Relaxed surfaces of Bi3Ga5O12 (P2)

Miller indices refer to the conventional cell with roughly a = 8.4 Å, b = 11.9 Å, c = 8.0 Å, beta = 90.3°. A slab's termination, or an adsorbate's site, needn't be the most stable one. Unless it was free, the lattice is the bulk crystal's, which may come from another functional.

A (011) slab (18 Bi, 30 Ga and 72 O atoms), relaxed in r2SCAN with the first 46 atoms held:
120
Lattice="8.4112 0 0 0.0342 14.4144 0 0 0 27.8953" pbc="T T F"
Ga 8.394 14.094 11.52
O 3.648 4.876 11.566
O 0.517 12.2 11.69
Bi 1.504 4.782 11.793
Bi 2.696 11.907 11.805
O 8.377 7.827 12.145
O 1.706 2.708 12.28
O 5.896 6.2 12.319
O 6.579 13.466 12.283
O 2.392 9.869 12.442
O 4.154 1.129 12.483
O 7.784 3.89 12.742
Bi 5.612 4.054 12.675
Bi 6.901 11.422 12.854
O 4.719 11.221 12.968
Ga 8.36 2.026 13.08
Ga 4.171 9.28 13.111
O 0.706 0.251 13.181
O 3.464 7.484 13.191
Ga 6.957 7.474 13.218
Ga 5.5 0.226 13.291
O 2.009 5.163 13.876
O 5.951 8.89 13.913
O 2.45 12.345 13.903
O 6.603 1.552 14.019
Ga 1.327 13.667 14.611
Ga 2.861 6.62 14.692
O 4.918 13.625 14.701
Ga 4.171 11.835 14.81
O 0.525 2.435 14.93
Bi 8.36 4.735 14.882
O 7.421 6.763 14.865
O 3.624 9.898 14.957
Bi 2.696 2.437 15.107
Bi 1.442 9.871 15.186
O 1.634 7.767 15.539
O 8.377 12.867 15.497
O 2.377 0.394 15.642
O 5.893 11.195 15.631
O 6.299 3.974 15.665
O 4.154 6.308 15.928
Bi 5.647 9.091 16.039
Bi 6.804 1.905 16.12
O 4.661 1.732 16.294
O 7.825 9.098 16.354
Ga 4.171 14.205 16.386
Bi 8.065 9.087 7.434
O 1.829 9.254 7.529
O 2.315 1.954 7.591
O 4.858 3.505 8.08
O 7.653 10.936 8.191
Ga 4.159 1.847 8.341
Bi 2.43 6.959 8.435
O 0.316 7.057 8.418
Bi 1.742 14.191 8.413
O 3.882 14.35 8.378
Ga 1.716 3.194 8.756
Ga 2.414 10.4 8.818
O 2.439 4.877 9.033
O 6.613 8.459 9.12
O 1.753 12.103 9.065
O 5.896 1.195 9.203
O 0.039 3.354 9.347
O 4.136 10.544 9.334
Ga 4.311 4.371 9.621
O 4.886 6.24 9.648
O 7.746 13.434 9.689
Ga 8.358 11.537 9.808
Bi 5.624 13.625 9.78
Bi 7.066 6.553 9.894
Ga 7.043 2.433 9.991
O 3.218 2.546 9.957
Ga 5.544 9.671 10.048
O 1.038 9.876 10.072
O 1.717 0.165 10.566
O 5.899 3.755 10.634
O 2.456 7.37 10.56
O 6.703 10.938 10.795
O 7.586 1.407 11.436
Ga 2.755 1.486 11.392
O 4.941 8.619 11.439
Ga 1.399 8.68 11.4
Ga 4.167 6.832 11.459
Ga 6.949 12.422 16.515
O 3.424 12.453 16.466
Ga 5.524 5.34 16.639
Ga 8.352 7.244 16.599
O 0.996 5.589 16.714
O 2.438 2.986 17.159
O 1.71 10.164 17.243
O 5.915 13.761 17.341
O 6.72 6.508 17.497
Ga 2.814 11.489 17.932
O 5.041 4.207 17.992
Ga 1.388 4.29 18.016
O 7.414 11.401 17.965
Bi 1.332 0.32 18.092
Bi 2.783 7.344 18.091
Ga 4.053 2.347 18.215
O 3.457 0.477 18.26
Ga 0.074 9.632 18.31
O 8.273 3.409 18.418
O 0.642 7.788 18.365
O 4.205 10.588 18.623
O 1.659 12.757 18.65
O 5.926 1.874 18.767
O 6.631 9.078 18.938
O 2.413 5.477 18.999
Ga 6.624 3.54 19.118
Ga 5.895 10.744 19.163
O 4.516 6.757 19.532
O 8.053 14.041 19.527
Bi 5.917 14.17 19.514
Bi 6.624 6.976 19.628
Ga 8.357 12.138 19.564
Ga 4.169 4.813 19.657
O 3.446 3.127 19.782
O 0.669 10.504 19.833
O 6.028 4.726 20.345
O 6.485 12.047 20.284

A (100) slab (18 Bi, 30 Ga and 72 O atoms), relaxed in r2SCAN with the first 71 atoms held:
120
Lattice="7.9821 0 0 0 12.0026 0 0 0 32.5541" pbc="T T F"
Bi 2.518 6.088 11.44
O 0.929 1.547 11.717
O 1.013 4.562 11.679
O 0.858 7.433 11.737
O 1.02 10.555 11.683
O 5.038 10.557 12.103
O 4.946 4.526 12.349
O 5.007 1.482 12.406
O 5.093 7.468 12.479
Bi 6.56 0.025 12.615
Bi 6.552 5.911 12.677
Ga 1.059 8.997 12.744
Ga 1.15 3.069 12.803
O 2.822 8.677 13.215
O 2.892 3.029 13.397
O 2.643 0.242 13.577
O 2.767 5.908 13.619
Ga 3.955 1.607 14.159
O 7.946 3.244 14.159
Ga 3.955 4.425 14.159
Ga 3.955 7.383 14.159
O 7.946 9.297 14.159
Bi 3.955 10.356 14.159
O 5.267 0.242 14.741
O 5.143 5.908 14.699
O 5.018 3.029 14.922
O 5.088 8.677 15.103
Ga 6.76 3.069 15.515
Bi 1.358 5.911 15.641
Ga 6.851 8.997 15.574
Bi 1.35 0.025 15.703
O 2.817 7.468 15.839
O 2.903 1.482 15.912
O 2.964 4.526 15.97
O 2.872 10.557 16.215
O 6.981 1.547 16.601
O 6.897 4.562 16.639
O 7.052 7.433 16.581
O 6.89 10.555 16.635
Bi 5.403 0.142 16.913
Bi 5.392 6.088 16.878
Ga 2.77 2.989 17.014
Ga 2.741 8.892 17.067
O 1.031 3.054 17.622
O 1.01 9.004 17.662
O 1.1 0.073 17.846
O 1.142 6.015 17.823
Ga 7.928 1.637 18.365
O 3.937 2.684 18.365
Ga 7.928 4.484 18.365
Ga 7.928 7.552 18.365
O 3.937 8.467 18.365
Ga 7.928 10.47 18.365
O 6.774 0.073 18.883
O 6.731 6.015 18.907
O 6.843 3.054 19.107
O 6.863 9.004 19.068
Ga 5.104 2.989 19.716
Ga 5.133 8.892 19.663
Bi 2.47 0.142 19.816
Bi 2.482 6.088 19.851
O 0.893 1.547 20.128
O 0.976 4.562 20.09
O 0.822 7.433 20.148
O 0.984 10.555 20.094
O 5.001 10.557 20.514
O 4.971 1.482 20.817
O 4.91 4.526 20.76
O 5.057 7.468 20.89
Bi 6.524 0.025 21.026
Bi 6.516 5.911 21.088
Bi 2.012 5.882 7.398
Bi 2.049 11.894 7.413
O 2.936 7.664 7.547
O 3 1.666 7.626
O 3.299 10.641 8.429
O 3.255 4.667 8.486
Ga 2.737 8.945 8.838
Ga 2.697 2.968 8.858
O 0.801 3.06 9.138
O 0.961 0.098 9.241
O 0.868 6.074 9.204
O 0.853 9.042 9.157
Ga 7.904 1.59 10.048
Ga 7.885 7.561 10.037
Ga 7.902 4.504 10.066
Ga -0.001 10.504 10.082
O 3.542 8.379 10.368
O 6.71 9.004 10.432
O 6.813 0.046 10.461
O 3.458 2.473 10.459
O 6.668 3.035 10.476
O 6.756 5.994 10.509
Ga 5.041 8.88 11.233
Ga 5 2.982 11.298
Bi 2.659 0.263 11.379
Ga 0.877 9.022 21.143
Ga 0.975 3.085 21.21
O 2.647 0.175 22.015
O 2.667 3.037 21.991
O 2.75 6.019 22.013
O 2.562 8.894 21.985
O 7.435 3.513 22.075
O 7.472 9.539 22.162
Ga 3.91 1.594 22.439
Ga 3.872 4.479 22.423
Ga 3.913 7.517 22.411
O 4.881 5.949 23.253
O 4.777 3.042 23.351
Bi 3.121 10.509 23.352
O 4.701 0.118 23.493
O 4.683 8.9 23.483
Ga 6.672 3.112 23.668
Ga 6.601 9.093 23.685
O 7.234 1.425 24.123
O 7.178 7.436 24.216
O 6.928 4.407 24.922
O 6.807 10.432 24.916
Bi 5.901 6.137 25.125
Bi 5.986 0.251 25.208

A (010) slab (18 Bi, 30 Ga and 72 O atoms), relaxed in r2SCAN with the first 40 atoms held:
120
Lattice="8.4112 0 0 0.0685 15.9641 0 0 0 26.4626" pbc="T T F"
Ga 4.206 0 11.705
Ga 4.24 7.982 11.705
O 2.426 0.883 11.824
O 6.743 2.86 11.789
O 1.702 5.122 11.789
O 6.019 7.099 11.824
O 2.46 8.865 11.824
O 6.778 10.842 11.789
O 1.736 13.104 11.789
O 6.054 15.081 11.824
Ga 0.017 3.991 11.874
Ga 0.051 11.973 11.874
O 4.753 1.194 13.242
Bi 2.73 2.542 13.169
Bi 5.715 5.44 13.169
O 3.693 6.788 13.242
O 4.787 9.176 13.242
Bi 2.764 10.524 13.169
Bi 5.749 13.422 13.169
O 3.727 14.77 13.242
Bi 6.935 1.4 13.346
O 0.552 2.801 13.349
O 7.894 5.181 13.349
Bi 1.51 6.582 13.346
Bi 6.969 9.382 13.346
O 0.586 10.783 13.349
O 7.928 13.163 13.349
Bi 1.544 14.564 13.346
O 2.484 1.038 14.696
O 6.614 3.008 14.732
O 1.832 4.974 14.732
O 5.961 6.944 14.696
O 2.519 9.02 14.696
O 6.648 10.99 14.732
O 1.866 12.956 14.732
O 5.995 14.926 14.696
Ga 4.206 0 14.773
Ga 0.017 3.991 14.832
Ga 4.24 7.982 14.773
Ga 0.051 11.973 14.832
Bi 7.321 0.927 8.049
Bi 7.355 8.909 8.049
O 2.433 0.898 8.62
Bi 0.318 4.199 8.643
O 5.894 7.461 8.606
O 2.467 8.88 8.62
Bi 0.352 12.181 8.643
O 5.929 15.443 8.606
O 6.48 2.647 8.729
O 6.514 10.629 8.729
O 2.115 5.097 8.764
O 2.149 13.079 8.764
Ga 4.032 0.135 9.036
Ga 4.066 8.117 9.036
O 8.214 0.204 9.837
O 8.248 8.186 9.837
Ga 1.522 1.167 10.208
O 7.664 5.191 10.204
Ga 1.557 9.149 10.208
O 7.698 13.173 10.204
O 4.778 1.207 10.343
O 0.81 2.91 10.266
O 3.656 6.854 10.292
Ga 6.896 6.86 10.256
O 4.813 9.189 10.343
O 0.844 10.893 10.266
O 3.69 14.836 10.292
Ga 6.931 14.842 10.256
Ga 5.573 2.861 10.386
Ga 2.944 5.153 10.39
Ga 5.607 10.843 10.386
Ga 2.978 13.135 10.39
O 4.374 4.131 10.752
O 4.408 12.113 10.752
O 8.254 0.225 15.061
O 8.289 8.207 15.061
O 3.43 6.893 16.087
O 3.465 14.875 16.087
Ga 1.2 1.044 16.204
O 5.076 1.047 16.215
O 0.641 2.842 16.236
Ga 2.855 5.182 16.249
O 7.857 5.158 16.184
Ga 7.38 6.962 16.177
Ga 1.235 9.026 16.204
O 5.11 9.029 16.215
O 0.675 10.824 16.236
O 7.891 13.14 16.184
Ga 2.89 13.164 16.249
Ga 7.414 14.945 16.177
Ga 5.563 2.823 16.296
Ga 5.597 10.805 16.296
O 3.997 3.792 16.495
O 4.032 11.774 16.495
O 0.541 7.612 17.335
O 0.575 15.594 17.335
O 2.686 1.195 17.539
O 6.003 6.905 17.537
Ga 4.246 7.872 17.502
O 2.721 9.177 17.539
O 6.037 14.887 17.537
Ga 4.28 15.854 17.502
Ga 8.372 3.924 17.731
Ga 8.406 11.906 17.731
O 6.446 3.453 17.797
O 1.893 4.944 17.826
O 6.48 11.435 17.797
O 1.927 12.926 17.826
Bi 2.754 2.942 18.669
Bi 2.789 10.924 18.669
Bi 5.885 5.298 18.874
Bi 5.919 13.28 18.874
O 0.785 2.765 18.989
O 7.943 5.33 19.046
Bi 1.413 6.77 19.015
O 3.63 6.966 18.965
O 0.819 10.747 18.989
O 7.977 13.312 19.046
Bi 1.447 14.752 19.015
O 3.664 14.948 18.965

A (110) slab (18 Bi, 30 Ga and 72 O atoms), relaxed in r2SCAN with the first 46 atoms held:
120
Lattice="7.9821 0 0 -0.0361 14.6564 0 0 0 27.4467" pbc="T T F"
Ga 7.928 5.985 11.216
Ga 3.919 13.278 11.241
Bi 2.47 8.19 11.444
O 2.856 11.697 11.418
O 7.052 2.475 11.499
O 1.01 4.381 11.482
O 4.971 9.862 11.495
Bi 1.358 0.689 11.602
O 7.91 12.311 11.919
O 3.937 4.345 12.366
Bi 5.392 1.544 12.514
Bi 6.524 8.788 12.502
O 6.863 5.188 12.633
O 0.984 7.048 12.583
O 4.982 12.572 12.667
O 2.928 14.399 12.666
Ga 7.928 3.596 12.891
O 5.001 7.29 12.927
Ga 3.919 10.971 12.858
Ga 6.724 12.946 13.129
O 6.897 0.156 13.194
Ga 5.133 5.438 13.185
O 2.607 9.518 13.165
O 1.142 2.026 13.329
O 5.23 10.186 14.118
O 6.731 2.649 14.217
Ga 1.023 6.38 14.347
O 0.822 4.522 14.419
O 2.867 11.874 14.366
Ga 2.734 13.74 14.403
Ga 7.928 1.084 14.651
Bi 3.919 8.306 14.726
Bi 2.482 3.25 14.948
O 2.786 6.389 14.917
O 6.945 12.322 14.892
O 0.995 14.142 14.864
O 5.057 4.976 15.007
Bi 1.314 10.56 15.031
O 7.91 7.439 15.333
O 3.901 14.266 15.684
O 0.976 2.137 16.02
Bi 5.367 11.351 15.954
O 6.843 0.338 16.08
Bi 6.516 3.815 16.063
O 2.836 9.65 16.294
Ga 7.892 13.409 16.285
O 2.505 7.102 7.271
O 6.652 12.131 7.286
O 5.579 5.016 7.398
Bi 3.961 3.683 7.605
O 0.89 14.398 7.569
O 0.845 9.481 7.82
Ga 2.489 8.77 7.875
O 7.284 7.261 8.033
O 4.554 14.525 8.016
Ga 1.082 1.423 8.091
O 2.81 1.799 8.119
Bi 1.033 5.804 8.067
Ga 7.78 10.995 8.089
Bi 2.57 13.179 8.07
O 7.959 2.682 8.541
Bi 6.305 13.63 8.732
Bi 5.507 6.452 8.851
O 3.744 9.454 8.88
O 5.083 2.667 9.156
O 6.67 9.972 9.189
O 0.968 11.979 9.169
O 2.996 4.698 9.254
Ga 7.841 8.498 9.405
Ga 3.968 1.08 9.465
O 4.845 12.301 9.694
Ga 6.754 3.22 9.782
O 6.898 5.069 9.822
O 1.17 6.943 9.842
Ga 4.989 10.469 9.751
O 2.675 14.161 9.93
O 5.099 0.215 10.794
O 6.802 7.567 10.761
O 0.91 9.508 10.782
O 2.853 2.072 10.874
Ga 1.119 11.398 10.931
Ga 2.758 3.956 10.992
Ga 3.858 5.856 16.449
O 5.019 7.431 16.461
Ga 5.11 0.61 16.624
O 4.919 2.48 16.718
Ga 6.79 7.925 16.688
O 1.025 11.825 16.735
O 2.727 4.344 16.824
O 6.773 9.854 16.821
O 6.669 12.448 17.616
Ga 1.008 1.502 17.755
O 5.129 4.939 17.774
O 2.708 6.893 17.761
O 0.853 14.321 17.828
Ga 2.749 8.74 17.915
Ga -0.027 10.88 18.107
Ga 3.789 3.494 18.198
O 2.669 1.981 18.379
O 7.09 7.188 18.363
O 1.106 9.391 18.405
O 4.92 14.614 18.375
O 7.695 2.391 18.661
Bi 2.281 12.968 18.796
Bi 1.415 5.609 18.957
O 4.06 9.049 19.126
Ga 3.789 0.952 19.453
Bi 5.15 6.141 19.527
Ga 0.056 8.329 19.516
O 0.488 12.091 19.522
Bi 6.509 13.393 19.491
Ga 6.464 3.135 19.637
O 3.286 4.8 19.605
Ga 5.237 10.234 19.615
O 4.794 2.486 19.73
O 6.957 9.794 19.791
O 5.007 11.969 19.896
O 6.571 4.781 20.28
O 1.181 7.176 20.324
O 2.678 14.423 20.264

A (021) slab (27 Bi, 45 Ga and 108 O atoms), relaxed in r2SCAN with the first 72 atoms held:
180
Lattice="8.4112 0 0 0.0685 19.9728 0 0 0 28.8919" pbc="T T F"
O 7.852 11.308 11.28
Ga 1.361 6.312 11.499
O 7.859 1.424 11.622
O 5.927 3.642 11.639
O 4.953 6.242 11.57
O 5.965 13.627 11.65
O 4.947 16.244 11.624
Ga 1.454 16.27 11.612
O 6.671 8.678 11.706
O 6.778 18.604 11.77
O 8.445 15.219 12.027
O 8.411 5.263 12.068
O 2.078 12.13 12.773
O 1.798 2.089 12.852
Ga 7.05 4.425 12.917
O 3.459 4.513 12.87
O 2.446 7.046 12.851
O 0.593 9.207 12.859
O 3.532 14.547 12.9
Ga 7.026 14.529 12.922
Bi 2.765 9.15 13.027
O 2.46 17.045 12.986
Bi 2.764 19.179 13.064
O 0.586 19.494 13.053
Ga 4.206 6.229 13.352
Ga 4.24 16.267 13.422
Ga 8.394 1.364 13.523
Bi 8.428 11.392 13.579
Bi 6.873 8.312 13.805
O 4.729 8.09 13.911
O 4.787 18.145 13.932
Bi 6.969 18.372 13.892
O 6.579 0.517 14.033
O 7.636 3.055 13.998
Ga 2.842 3.164 13.966
O 5.965 5.52 13.998
Ga 2.93 13.233 14.027
O 6.019 15.633 14.048
O 6.367 10.414 14.064
O 7.489 13.31 14.238
O 4.188 2.41 14.914
O 4.223 12.528 15.089
O 1.74 3.967 15.248
O 2.481 8.919 15.19
O 1.702 14.032 15.208
O 2.519 18.894 15.188
O 0.741 1.35 15.279
O 3.682 6.248 15.296
Ga 5.534 1.29 15.375
O 3.693 16.236 15.368
Bi 1.538 6.085 15.479
Ga 5.516 11.312 15.472
O 0.956 11.493 15.605
Bi 1.51 16.134 15.575
Ga 8.394 3.057 15.775
Ga 4.206 8.134 15.887
Ga 4.24 18.111 15.874
Ga 8.428 13.179 15.955
O 7.818 4.928 16.076
Bi 5.647 5.105 16.068
Bi 5.715 15.115 16.12
Ga 1.395 19.905 16.295
O 5.93 7.247 16.447
Ga 1.42 9.89 16.409
O 4.913 9.864 16.42
O 7.894 15.017 16.419
O 5.961 17.235 16.436
O 4.987 19.835 16.367
O 6.637 2.298 16.503
O 6.743 12.224 16.567
O 8.411 8.839 16.824
O 8.445 18.856 16.865
O 6.933 19.738 6.901
Bi 8.23 18.288 7.872
O 1.898 18.756 7.966
O 1.779 8.214 8.097
O 4.04 10.638 8.075
O 2.539 3.346 8.188
Bi 2.539 5.439 8.194
O 0.346 15.234 8.178
Ga 6.042 0.466 8.308
O 4.131 0.796 8.311
O 0.416 5.758 8.281
O 2.534 13.113 8.307
Bi 2.42 15.224 8.264
Ga 4.127 2.633 8.836
Ga 0.111 7.589 8.778
Ga 5.705 9.952 8.8
Ga 4.242 12.537 8.818
Ga 2.805 9.446 8.918
O 7.413 9.231 9.017
O 4.882 4.492 9.15
O 4.89 14.355 9.124
Ga 2.971 19.538 9.166
O 6.058 2.085 9.29
O 6.504 16.89 9.264
O 6.726 6.697 9.361
O 5.924 11.705 9.393
O 7.46 19.565 9.449
Bi 7.033 4.625 9.478
Bi 7.134 14.946 9.524
O 4.521 8.789 9.759
O 1.756 10.312 10.241
O 4.261 18.909 10.332
O 1.693 0.396 10.415
O 2.499 5.36 10.361
O 2.472 15.167 10.435
Ga 5.67 7.575 10.578
O 0.697 7.743 10.563
Bi 1.573 12.46 10.611
Ga 5.577 17.702 10.639
O 3.638 2.655 10.695
O 3.726 12.565 10.687
O 0.943 17.725 10.65
Bi 1.425 2.44 10.761
Ga 8.391 9.464 10.93
Ga 4.154 4.52 11.066
Ga 4.226 14.535 11.061
Ga 0.091 19.323 11.051
Bi 5.74 1.46 11.379
Bi 5.66 11.544 11.528
Bi 2.787 2.73 17.537
O 0.645 2.785 17.573
O 1.969 5.744 17.584
Bi 2.869 12.914 17.626
O 1.838 15.622 17.624
O 2.404 0.602 17.667
Ga 6.992 8.138 17.709
O 3.506 8.173 17.713
Ga 7.065 17.999 17.689
O 3.486 18.108 17.686
O 2.448 10.695 17.756
O 0.668 13.132 17.845
Ga 4.293 19.76 18.176
Ga 4.221 9.915 18.255
Ga 0.053 14.928 18.31
O 4.731 1.634 18.513
O 4.83 11.788 18.538
Bi 6.871 1.798 18.62
Bi 0.06 4.849 18.551
Bi 6.997 11.921 18.714
Ga 3.011 16.61 18.7
O 7.866 16.689 18.662
Ga 2.815 6.915 18.829
O 7.762 6.882 18.79
O 5.924 9.124 18.89
O 4.429 15.536 18.873
O 6.01 19.028 18.874
O 6.828 14.032 18.982
O 6.383 3.842 19.102
O 2.59 2.749 19.72
O 3.973 5.687 19.684
O 2.735 12.858 19.739
Bi 1.497 19.472 19.798
O 1.91 17.461 19.967
O 1.756 7.764 20.068
Bi 1.372 10.029 20.052
O 3.5 -0.001 20.216
Ga 5.583 14.918 20.19
O 3.547 10.189 20.259
O 0.714 14.99 20.265
Ga 4.258 1.857 20.402
Ga 2.821 4.436 20.535
Ga 5.625 4.921 20.455
Ga 4.397 12.021 20.46
Ga 8.227 16.69 20.493
O 1.166 5.214 20.59
Ga 8.422 6.972 20.606
Ga 1.252 13.327 20.677
O 5.92 1.117 20.89
O 6.027 11.111 20.923
O 6.477 16.332 21.024
O 8.119 18.54 21.007
Bi 5.975 18.905 21.041
O 8.013 8.729 21.148
Bi 5.908 9.073 21.078
O 6.812 6.062 21.171
O 4.883 13.604 21.202
O 4.408 3.656 21.269
O 0.742 11.783 21.331
